Relaxed structures: Cmcm TlI(010) on Cmcm InVO4(112)

5 cells of TlI(010) on 2 of InVO4(112), with [201] along [1-10]; the film is strained by +2.4% and −3.5% in the plane and +0.4% along its normal. The learned potential PET-MAD placed the film on the substrate, for up to three pairs of terminations. DFT then relaxed up to 6 Å on each side of the interface, with the rest of the substrate held and the rest of the film rigid, and the same atoms of each slab alone.

The interface (30 I, 28 In, 112 O, 30 Tl and 28 V atoms), relaxed in r2SCAN+rVV10:
228
Lattice="10.2185 0 0 1.3642 11.5856 0 0 0 51.2" pbc="T T F"
O 4.571 8.923 6.643
O 9.68 8.923 6.643
O 1.638 9.928 7.916
O 6.747 9.928 7.916
O 4.83 1.465 8.075
O 9.939 1.465 8.075
O 3.899 4.148 8.089
O 9.008 4.148 8.089
V 5.137 9.347 8.065
V 10.246 9.347 8.065
In 1.159 0.05 8.642
In 6.268 0.05 8.642
O 4.297 10.669 8.781
O 9.406 10.669 8.781
V 3.942 2.601 8.944
V 9.051 2.601 8.944
In 4.625 5.823 8.876
In 9.735 5.823 8.876
O 4.993 7.808 9.175
O 10.102 7.808 9.175
O 2.339 1.956 9.336
O 7.448 1.956 9.336
O 1.428 5.235 9.479
O 6.537 5.235 9.479
O 4.736 2.911 10.379
O 9.845 2.911 10.379
O 0.672 0.145 10.744
O 5.781 0.145 10.744
O 3.702 6.046 10.788
O 8.812 6.046 10.788
O 2.831 9.068 10.906
O 7.94 9.068 10.906
V 2.038 5.544 11.01
V 7.147 5.544 11.01
In 1.375 2.101 11.294
In 6.484 2.101 11.294
In 4.59 7.961 11.308
In 9.699 7.961 11.308
O 1.214 6.771 11.749
O 6.323 6.771 11.749
V 2.056 10.277 11.738
V 7.165 10.277 11.738
O 1.947 4.086 11.978
O 7.056 4.086 11.978
O 5.524 9.714 12.103
O 10.634 9.714 12.103
O 3.107 1.325 12.264
O 8.216 1.325 12.264
O 2.854 10.625 13.145
O 7.963 10.625 13.145
O 0.425 2.208 13.302
O 5.534 2.208 13.302
O 3.965 7.831 13.42
O 9.074 7.831 13.42
O 4.726 5.157 13.611
O 9.836 5.157 13.611
V 3.894 1.659 13.684
V 9.004 1.659 13.684
In 1.364 4.019 14.058
In 6.474 4.019 14.058
In 4.601 9.811 14.058
In 9.71 9.811 14.058
V 3.943 6.378 14.432
V 9.053 6.378 14.432
O 3.111 2.88 14.505
O 8.221 2.88 14.505
O 3.873 0.206 14.696
O 8.982 0.206 14.696
O 2.304 5.829 14.814
O 7.413 5.829 14.814
O 1.239 8.997 14.971
O 6.348 8.997 14.971
O 4.726 6.724 15.862
O 9.836 6.724 15.862
O 3.662 9.892 16.018
O 8.771 9.892 16.018
O 0.728 3.93 16.136
O 5.837 3.93 16.136
O 1.49 1.256 16.328
O 6.599 1.256 16.328
V 2.022 9.344 16.401
V 7.131 9.344 16.401
In 3.237 0.117 16.775
In 8.346 0.117 16.775
In 1.364 5.91 16.775
In 6.473 5.91 16.775
V 0.707 2.477 17.148
V 5.816 2.477 17.148
O 6.348 10.565 17.221
O 11.457 10.565 17.221
O 2.001 7.89 17.413
O 7.11 7.89 17.413
O 4.176 1.928 17.531
O 9.285 1.928 17.531
O 3.111 5.096 17.687
O 8.221 5.096 17.687
O 1.49 2.823 18.578
O 6.599 2.823 18.578
O 5.534 5.991 18.735
O 10.643 5.991 18.735
O 2.6 0.029 18.853
O 7.71 0.029 18.853
O 4.726 8.941 19.044
O 9.836 8.941 19.044
V 3.894 5.443 19.117
V 9.004 5.443 19.117
In 3.237 2.009 19.491
In 8.346 2.009 19.491
In 1.364 7.802 19.491
In 6.473 7.802 19.491
O 3.111 6.664 19.938
O 8.221 6.664 19.938
V 3.943 10.162 19.865
V 9.053 10.162 19.865
O 3.873 3.989 20.129
O 8.982 3.989 20.129
O 2.304 9.613 20.247
O 7.413 9.613 20.247
O 4.984 1.195 20.404
O 10.093 1.195 20.404
O 4.732 10.514 21.279
O 9.832 10.521 21.281
O 2.319 2.118 21.442
O 7.418 2.087 21.439
O 5.867 7.723 21.597
O 10.961 7.694 21.6
V 0.685 1.543 21.806
V 5.777 1.54 21.825
O 1.515 5.056 21.828
O 6.629 5.07 21.837
In 3.273 3.906 22.225
In 8.364 3.868 22.217
In 1.338 9.702 22.2
In 6.478 9.737 22.209
O 10.117 2.742 22.637
O 5.021 2.775 22.635
V 5.83 6.291 22.62
V 10.935 6.261 22.634
O 0.705 0.07 22.773
O 5.773 0.105 22.848
O 4.191 5.746 22.963
O 9.305 5.678 22.982
O 3.113 8.917 23.047
O 8.237 8.936 23.06
O 1.455 6.563 24.108
O 6.535 6.596 24.114
O 5.52 9.834 24.16
O 10.652 9.817 24.163
O 7.871 3.769 24.307
O 2.806 3.883 24.332
O 8.49 0.949 24.492
O 3.438 1.072 24.504
V 9.031 9.183 24.503
V 3.876 9.257 24.48
In 0.116 0.088 24.837
In 8.31 5.773 24.907
In 3.263 5.876 24.927
In 5.178 0.029 24.972
V 7.756 2.249 25.297
V 2.623 2.337 25.263
O 9.11 7.662 25.273
O 4.022 7.79 25.341
O 0.96 1.912 25.369
O 2.971 10.342 25.444
O 8.111 10.254 25.473
O 6.119 1.784 25.633
O 8.495 2.46 26.729
O 3.18 2.599 26.782
Tl 6.513 8.221 26.861
I 7.721 5.304 27.575
Tl 0.533 3.609 27.678
I 3.543 5.626 27.702
I 5.566 11.158 27.873
Tl 2.75 9.022 28.011
Tl 7.602 0.014 28.054
Tl 5.328 2.698 28.107
I 0.536 0.561 28.515
I 9.723 8.501 28.468
I 6.048 7.175 30.912
I 9.977 4.74 31.096
I 3.554 2.553 31.179
I 7.332 0.302 31.367
I 2.348 9.355 31.443
Tl 5.518 10.632 31.438
Tl 9.274 8.213 31.608
Tl 0.393 1.323 31.705
Tl 6.759 3.801 31.722
Tl 2.929 5.96 31.697
Tl 5.456 1.359 34.303
Tl 1.641 3.676 34.303
Tl 8.045 5.994 34.303
Tl 4.231 8.311 34.303
Tl 10.635 10.628 34.303
I 2.254 0.201 34.703
I 8.658 2.518 34.703
I 4.843 4.835 34.703
I 1.029 7.152 34.703
I 7.433 9.469 34.703
I 5.456 1.359 37.637
I 1.641 3.676 37.637
I 8.045 5.994 37.637
I 4.231 8.311 37.637
I 10.635 10.628 37.637
Tl 2.254 0.201 38.037
Tl 8.658 2.518 38.037
Tl 4.843 4.835 38.037
Tl 1.029 7.152 38.037
Tl 7.433 9.469 38.037
Tl 7.356 0.196 40.784
Tl 3.542 2.514 40.784
Tl 9.946 4.831 40.784
Tl 6.131 7.148 40.784
Tl 2.317 9.465 40.784
I 0.339 1.355 41.151
I 6.743 3.672 41.151
I 2.928 5.989 41.151
I 9.332 8.306 41.151
I 5.518 10.624 41.151
I 7.353 0.198 44.111
I 3.538 2.515 44.111
I 9.942 4.832 44.111
I 6.128 7.149 44.111
I 2.313 9.466 44.111
Tl 0.338 1.357 44.457
Tl 6.742 3.674 44.457
Tl 2.927 5.991 44.457
Tl 9.331 8.308 44.457
Tl 5.517 10.625 44.457

The strained slab of Cmcm TlI(010) alone (30 I and 30 Tl atoms), relaxed in r2SCAN+rVV10:
60
Lattice="10.2185 0 0 1.3642 11.5856 0 0 0 30.24" pbc="T T F"
Tl 7.361 0.205 6.839
Tl 3.549 2.524 6.84
Tl 9.956 4.841 6.839
Tl 6.137 7.157 6.831
Tl 2.32 9.473 6.835
I 0.348 1.364 7.181
I 6.751 3.684 7.183
I 2.936 6.002 7.179
I 9.337 8.317 7.18
I 5.522 10.636 7.181
I 7.368 0.209 10.138
I 3.551 2.527 10.144
I 9.953 4.84 10.141
I 6.143 7.16 10.134
I 2.327 9.476 10.138
Tl 0.35 1.368 10.512
Tl 6.753 3.685 10.512
Tl 2.938 6.003 10.508
Tl 9.343 8.318 10.509
Tl 5.529 10.639 10.51
Tl 5.469 1.373 13.255
Tl 1.655 3.69 13.255
Tl 8.059 6.007 13.255
Tl 4.244 8.324 13.255
Tl 10.648 10.641 13.255
I 2.267 0.214 13.655
I 8.671 2.531 13.655
I 4.857 4.848 13.655
I 1.042 7.165 13.655
I 7.446 9.483 13.655
I 5.469 1.373 16.589
I 1.655 3.69 16.589
I 8.059 6.007 16.589
I 4.244 8.324 16.589
I 10.648 10.641 16.589
Tl 2.267 0.214 16.989
Tl 8.671 2.531 16.989
Tl 4.857 4.848 16.989
Tl 1.042 7.165 16.989
Tl 7.446 9.483 16.989
Tl 7.37 0.21 19.736
Tl 3.555 2.527 19.736
Tl 9.959 4.844 19.736
Tl 6.144 7.161 19.736
Tl 2.33 9.478 19.736
I 0.352 1.369 20.103
I 6.756 3.686 20.103
I 2.942 6.003 20.103
I 9.346 8.32 20.103
I 5.531 10.637 20.103
I 7.366 0.211 23.063
I 3.552 2.529 23.063
I 9.956 4.846 23.063
I 6.141 7.163 23.063
I 2.326 9.48 23.063
Tl 0.351 1.37 23.409
Tl 6.755 3.687 23.409
Tl 2.941 6.004 23.409
Tl 9.345 8.321 23.409
Tl 5.53 10.639 23.409
